Relaxed point defects in Ba2AsI (R-3m)

Each is one defect in a periodic cell, named by the atoms that it adds and removes. Nearby atoms may have rearranged, and its site needn't be the most stable one. Unless it was free, the lattice is the bulk crystal's, which may come from another functional.

One interstitial H atom (As12Ba24HI12, charge +1), relaxed in r2SCAN+rVV10:
49
Lattice="9.622 0 0 4.811 8.3329 0 0 0 24.6917" pbc="T T T"
As 2.428 4.152 0.06
As 7.239 4.156 0.062
As 4.835 8.318 0.06
As 9.641 8.316 0.061
Ba 2.415 1.373 1.722
Ba 7.225 1.366 1.719
Ba 4.816 5.53 1.723
Ba 9.637 5.528 1.724
I 9.599 2.742 4.221
I 4.863 2.75 4.218
I 7.243 6.941 4.167
I 12.046 6.978 4.217
Ba 2.428 4.168 6.525
Ba 7.24 4.268 6.549
Ba 4.92 8.284 6.547
Ba 9.565 8.289 6.546
As 7.231 1.377 8.249
As 2.42 1.377 8.275
As 4.826 5.546 8.276
As 9.634 5.549 8.278
H 7.217 1.372 9.793
Ba 4.734 2.807 10.005
Ba 9.702 2.804 10.005
Ba 12.032 6.83 10.01
Ba 7.22 6.925 10.033
I 4.855 0.006 12.338
I 9.608 0.006 12.339
I 7.232 4.13 12.34
I 2.42 4.144 12.38
Ba 2.448 1.377 14.829
Ba 7.258 1.386 14.829
Ba 4.859 5.555 14.826
Ba 9.655 5.558 14.829
As 4.838 2.767 16.488
As 9.656 2.766 16.49
As 7.247 6.929 16.496
As 12.059 6.929 16.49
Ba 2.426 4.143 18.209
Ba 7.237 4.141 18.209
Ba 4.83 8.312 18.209
Ba 9.644 8.312 18.208
I 2.435 1.377 20.618
I 7.245 1.374 20.618
I 4.842 5.541 20.621
I 9.65 5.54 20.624
Ba 4.847 2.771 23.032
Ba 9.656 2.773 23.03
Ba 7.251 6.939 23.031
Ba 12.061 6.94 23.031

One interstitial H atom (As12Ba24HI12, atomic moments summing to 0.3 μB), relaxed in r2SCAN+rVV10:
49
Lattice="9.622 0 0 4.811 8.3329 0 0 0 24.6917" pbc="T T T"
As 2.425 4.151 0.043
As 7.239 4.151 0.058
As 4.832 8.32 0.057
As 9.646 8.32 0.061
Ba 2.415 1.377 1.749
Ba 4.811 5.527 1.749
Ba 7.225 1.365 1.766
Ba 9.641 5.528 1.752
I 7.237 6.931 4.138
I 4.825 2.77 4.173
I 9.641 2.763 4.182
I 12.047 6.919 4.173
Ba 2.43 4.166 6.583
Ba 7.246 4.215 6.561
Ba 4.883 8.312 6.562
Ba 9.595 8.304 6.557
As 7.215 1.361 8.184
As 2.418 1.385 8.289
As 4.824 5.543 8.288
As 9.638 5.54 8.287
H 7.254 1.412 9.844
Ba 4.808 2.762 9.99
Ba 9.634 2.762 9.999
Ba 7.222 6.928 9.987
Ba 12.03 6.919 9.987
I 2.422 4.15 12.384
I 7.242 4.185 12.387
I 4.852 8.312 12.384
I 9.63 8.311 12.382
Ba 2.443 1.38 14.8
Ba 7.254 1.387 14.779
Ba 4.856 5.557 14.798
Ba 9.652 5.557 14.798
As 4.839 2.765 16.491
As 9.647 2.764 16.49
As 7.245 6.932 16.504
As 12.055 6.933 16.49
Ba 2.421 4.143 18.193
Ba 7.232 4.141 18.199
Ba 4.824 8.311 18.198
Ba 9.642 8.312 18.198
I 2.432 1.375 20.618
I 7.243 1.374 20.619
I 4.837 5.54 20.62
I 9.649 5.543 20.619
Ba 4.848 2.773 23.046
Ba 9.653 2.772 23.044
Ba 12.063 6.942 23.046
Ba 7.252 6.94 23.052
